Relaxed surfaces of La3Y3LiAl3Se14 (P1)

Miller indices refer to the conventional cell with roughly a = 7.2 Å, b = 6.8 Å, c = 12.7 Å, alpha = 74.4°, beta = 90.0°, gamma = 90.0°. A slab's termination, or an adsorbate's site, needn't be the most stable one. Unless it was free, the lattice is the bulk crystal's, which may come from another functional.

A (100) slab (6 Al, 6 La, 2 Li, 28 Se and 6 Y atoms), relaxed in r2SCAN+rVV10 with the first 20 atoms held:
48
Lattice="6.762 0 0 -3.3502 11.9225 0 0 0 29.729" pbc="T T F"
La 0.192 0.101 12.24
Se -0.745 7.155 12.646
Se 2.744 5.025 12.903
Li 3.338 2.453 13.103
Al 0.064 9.493 13.059
Se 0.742 11.796 13.068
Y 3.399 7.541 13.692
La -0.116 4.444 13.828
Se -2.094 10.029 14.354
Se 1.166 1.869 14.496
Se 1.319 8.766 15.233
Se 4.652 2.871 15.491
La 3.156 0.03 15.892
Se 4.231 6.864 16.359
Se 0.838 4.875 16.638
Al 3.47 9.359 16.727
Al -0.016 2.308 16.757
Se 2.609 11.708 16.839
Y 0.048 7.439 17.393
Y 3.425 4.259 17.633
Se 0.804 9.234 7.872
Se 4.766 2.831 8.182
Se 3.999 7.144 8.847
La 3.679 0.053 9.12
Se 0.814 5.255 9.107
Se 3.225 11.527 9.133
Al 2.773 9.182 9.236
Al -0.149 3.168 9.621
Y -0.285 7.734 9.902
Y 3.333 4.529 10.086
Se 1.863 2.077 10.476
Se -1.189 10.145 10.972
Se 2.138 8.88 11.61
Se 5.389 2.901 11.672
Se -1.205 9.983 18.113
Se 1.945 1.881 18.182
Se 2.176 8.807 18.674
Se 5.293 2.502 18.828
La 3.299 11.77 19.799
La 0.385 4.022 20.322
Se -0.256 7.117 20.298
Y 3.728 7.466 20.408
Se 3.262 4.804 20.454
Al -0.541 9.614 20.529
Li 3.073 1.662 20.814
Se 0.796 11.327 21.252
Se 0.759 1.794 21.868
Se -2.5 9.669 21.875

A (110) slab (9 Al, 9 La, 3 Li, 42 Se and 9 Y atoms), relaxed in r2SCAN+rVV10 with the first 27 atoms held:
72
Lattice="10.034 0 0 -2.0349 12.2159 0 0 0 30.2341" pbc="T T F"
Se 4.816 10.314 12.297
Se 8.084 5.042 12.663
Se 1.151 9.365 12.696
Se 0.167 2.221 13.404
La 8.584 7.945 13.35
Y 3.534 8.072 13.512
Se 2.002 5.495 13.777
Se 3.359 0.549 13.906
Al 7.8 2.935 13.994
Al 2.74 2.974 13.977
Se -1.772 10.756 14.195
Se 5.217 3.699 14.35
Se 5.963 7.725 14.917
Al 0.686 10.412 14.931
Se 7.308 0.791 14.955
Li 5.759 10.364 14.957
Se 3.118 10.045 15.598
Se -0.024 8.022 15.988
La -0.012 0.834 16.183
Se 8.574 4.118 16.192
Se 2.277 2.883 16.428
Y 1.018 5.477 16.438
Y 6.058 5.465 16.422
La 4.764 0.93 16.516
Se 0.26 11.41 17.173
Se 3.528 6.138 17.539
Se 6.63 10.461 17.571
Se 5.568 8.043 7.945
Se 4.551 1.003 8.441
Se 1.399 3.886 8.673
Se 6.004 11.972 8.832
Se 6.778 4.079 8.914
La 3.016 6.723 8.933
Al 6.652 1.687 9.26
Al 2.583 1.976 9.35
Se 2.714 9.55 9.321
Y 7.284 6.745 9.648
Al 5.162 9.783 9.72
Se -0.412 12.144 10.043
Li 0.148 9.432 10.15
Se 0.136 6.811 10.175
Se 7.634 9.225 10.707
Se 4.779 6.699 11.243
La 2.378 11.85 11.299
Y 0.628 4.399 11.445
Se 3.15 3.029 11.515
Y 5.663 4.118 11.59
Se 6.771 1.602 11.694
La 7.188 12.036 11.742
La 4.18 8.953 18.192
Se 5.582 3.421 18.302
Y -1.022 9.197 18.454
Se 7.536 6.579 18.605
Se 8.552 1.682 18.667
Al 8.19 4.11 18.89
Se 3.626 11.748 19.036
Al 3.428 4.298 19.338
Se 0.718 4.706 19.281
Se 1.516 8.841 19.554
Li 1.134 11.537 19.633
Al 6.334 11.056 20.173
Se 2.985 2.039 20.271
Se -1.307 11.165 20.527
La 5.949 1.784 20.737
Se 5.382 8.99 20.908
La 0.112 1.844 20.995
Y 1.303 6.728 21.123
Se 7.851 3.98 21.347
Y 6.755 6.624 21.274
Se 3.924 5.524 21.362
Se 7.912 0.226 22.151
Se -0.953 7.436 22.343
